Relaxed crystal structures

GeO2 (I4/m), no spin, relaxed in r2SCAN+U:
{"group": "I4/m", "cell": {"a": 9.753, "c": 2.864}, "sites": [["Ge", "8h", 0.3506, 0.169, 0], ["O", "8h", 0.1544, 0.2051, 0], ["O", "8h", 0.5421, 0.1617, 0]]}

LaNi3O6 (C2/m), relaxed in r2SCAN+U:
{"group": "C2/m", "cell": {"a": 5.217, "b": 8.34, "c": 5.934, "beta": 109.08}, "sites": [["La", "2c", 0, 0, 0.5], ["Ni", "2b", 0, 0.5, 0], ["Ni", "4g", 0, 0.1684, 0], ["O", "4i", 0.2084, 0, 0.1827], ["O", "8j", 0.2134, 0.3338, 0.1864]]}

Ni5O7 (C2/m), relaxed in r2SCAN+U:
{"group": "C2/m", "cell": {"a": 28.531, "b": 2.836, "c": 5.96, "beta": 96.04}, "sites": [["Ni", "2a", 0, 0, 0], ["Ni", "2c", 0, 0, 0.5], ["Ni", "4i", 0.0722, 0.5, 0.7867], ["Ni", "4i", 0.1448, 0, 0.0749], ["Ni", "4i", 0.1446, 0, 0.5768], ["Ni", "4i", 0.2168, 0.5, 0.3547], ["O", "4i", 0.0066, 0.5, 0.7531], ["O", "4i", 0.0724, 0, 0.58], ["O", "4i", 0.0722, 0, 0.9931], ["O", "4i", 0.1377, 0.5, 0.8202], ["O", "4i", 0.1516, 0.5, 0.3312], ["O", "4i", 0.2148, 0, 0.1542], ["O", "4i", 0.2171, 0, 0.5665]]}

Ni7O10 (P2/m), relaxed in r2SCAN+U:
{"group": "P2/m", "cell": {"a": 20.439, "b": 2.832, "c": 5.953, "beta": 98.6}, "sites": [["Ni", "1a", 0, 0, 0], ["Ni", "1h", 0.5, 0.5, 0.5], ["Ni", "2n", 0.1015, 0.5, 0.3021], ["Ni", "2n", 0.1015, 0.5, 0.8021], ["Ni", "2m", 0.2031, 0, 0.6045], ["Ni", "2n", 0.3049, 0.5, 0.9097], ["Ni", "2n", 0.3044, 0.5, 0.4098], ["Ni", "2m", 0.4064, 0, 0.2044], ["O", "2n", 0, 0.5, 0.2069], ["O", "2m", 0.0922, 0, 0.0473], ["O", "2m", 0.1109, 0, 0.5567], ["O", "2n", 0.2032, 0.5, 0.3974], ["O", "2n", 0.203, 0.5, 0.8112], ["O", "2m", 0.2951, 0, 0.6521], ["O", "2m", 0.3142, 0, 0.1674], ["O", "2n", 0.4032, 0.5, 1.0029], ["O", "2n", 0.4078, 0.5, 0.416], ["O", "2m", 0.4977, 0, 0.2921]]}

Ni17O24 (P2/m), relaxed in r2SCAN+U:
{"group": "P2/m", "cell": {"a": 15.261, "b": 2.831, "c": 10.087, "beta": 108.71}, "sites": [["Ni", "1c", 0, 0, 0.5], ["Ni", "1e", 0.5, 0.5, 0], ["Ni", "1h", 0.5, 0.5, 0.5], ["Ni", "2m", 0.1665, 0, 0.2422], ["Ni", "2m", 0.1685, 0, 0.7503], ["Ni", "2m", 0.3339, 0, 0], ["Ni", "2m", 0.3325, 0, 0.4945], ["Ni", "2m", 0.5016, 0, 0.25], ["Ni", "2n", 0.1688, 0.5, -0.0006], ["Ni", "2n", 0.1638, 0.5, 0.493], ["O", "2n", 0.1044, 0.5, 0.1266], ["O", "2n", 0.2446, 0.5, 0.8852], ["O", "2n", 0.0928, 0.5, 0.6103], ["O", "2n", 0.2348, 0.5, 0.3714], ["O", "2n", 0.4263, 0.5, 0.1152], ["O", "2n", 0.4218, 0.5, 0.6087], ["O", "2m", 0.2405, 0, 0.1044], ["O", "2m", 0.1033, 0, 0.8937], ["O", "2m", 0.2354, 0, 0.5946], ["O", "2m", 0.0938, 0, 0.3911], ["O", "2m", 0.4304, 0, 0.8957], ["O", "2m", 0.4313, 0, 0.3944]]}

Ni9O13 (C2/m), relaxed in r2SCAN+U:
{"group": "C2/m", "cell": {"a": 53.287, "b": 2.83, "c": 5.953, "beta": 99.96}, "sites": [["Ni", "2a", 0, 0, 0], ["Ni", "2c", 0, 0, 0.5], ["Ni", "4i", 0.0391, 0.5, 0.3105], ["Ni", "4i", 0.0782, 0, 0.121], ["Ni", "4i", 0.0782, 0, 0.621], ["Ni", "4i", 0.1173, 0.5, 0.9317], ["Ni", "4i", 0.1566, 0, 0.2449], ["Ni", "4i", 0.1563, 0, 0.7449], ["Ni", "4i", 0.1956, 0.5, 0.549], ["Ni", "4i", 0.2318, 0, 0.8527], ["O", "4i", 0.0036, 0.5, 0.2556], ["O", "4i", 0.0391, 0, 0.1035], ["O", "4i", 0.0391, 0, 0.5176], ["O", "4i", 0.0746, 0.5, 0.3655], ["O", "4i", 0.0818, 0.5, 0.8765], ["O", "4i", 0.1174, 0, 0.7244], ["O", "4i", 0.1173, 0, 0.1385], ["O", "4i", 0.1528, 0.5, 0.9867], ["O", "4i", 0.1601, 0.5, 0.5029], ["O", "4i", 0.1945, 0, 0.3471], ["O", "4i", 0.1961, 0, 0.7606], ["O", "4i", 0.2308, 0.5, 0.6449], ["O", "4i", 0.2333, 0.5, 0.0607]]}

Ni17O24 (P2/m), relaxed in r2SCAN+U:
{"group": "P2/m", "cell": {"a": 24.307, "b": 2.835, "c": 5.952, "beta": 90.19}, "sites": [["Ni", "1a", 0, 0, 0], ["Ni", "1c", 0, 0, 0.5], ["Ni", "1g", 0.5, 0, 0.5], ["Ni", "2n", 0.0844, 0.5, 0.2511], ["Ni", "2m", 0.1688, 0, 0.0022], ["Ni", "2m", 0.1688, 0, 0.5022], ["Ni", "2n", 0.2532, 0.5, 0.7536], ["Ni", "2m", 0.3378, 0, 0.0076], ["Ni", "2m", 0.3374, 0, 0.508], ["Ni", "2n", 0.4222, 0.5, 0.2514], ["O", "2n", 0.0078, 0.5, 0.2501], ["O", "2m", 0.0844, 0, 0.0443], ["O", "2m", 0.0844, 0, 0.458], ["O", "2n", 0.161, 0.5, 0.2522], ["O", "2n", 0.1766, 0.5, 0.7521], ["O", "2m", 0.2533, 0, 0.5464], ["O", "2m", 0.2532, 0, 0.9603], ["O", "2n", 0.3297, 0.5, 0.755], ["O", "2n", 0.3455, 0.5, 0.2606], ["O", "2m", 0.4196, 0, 0.0515], ["O", "2m", 0.4234, 0, 0.4622], ["O", "2n", 0.4982, 0.5, 0.2933]]}
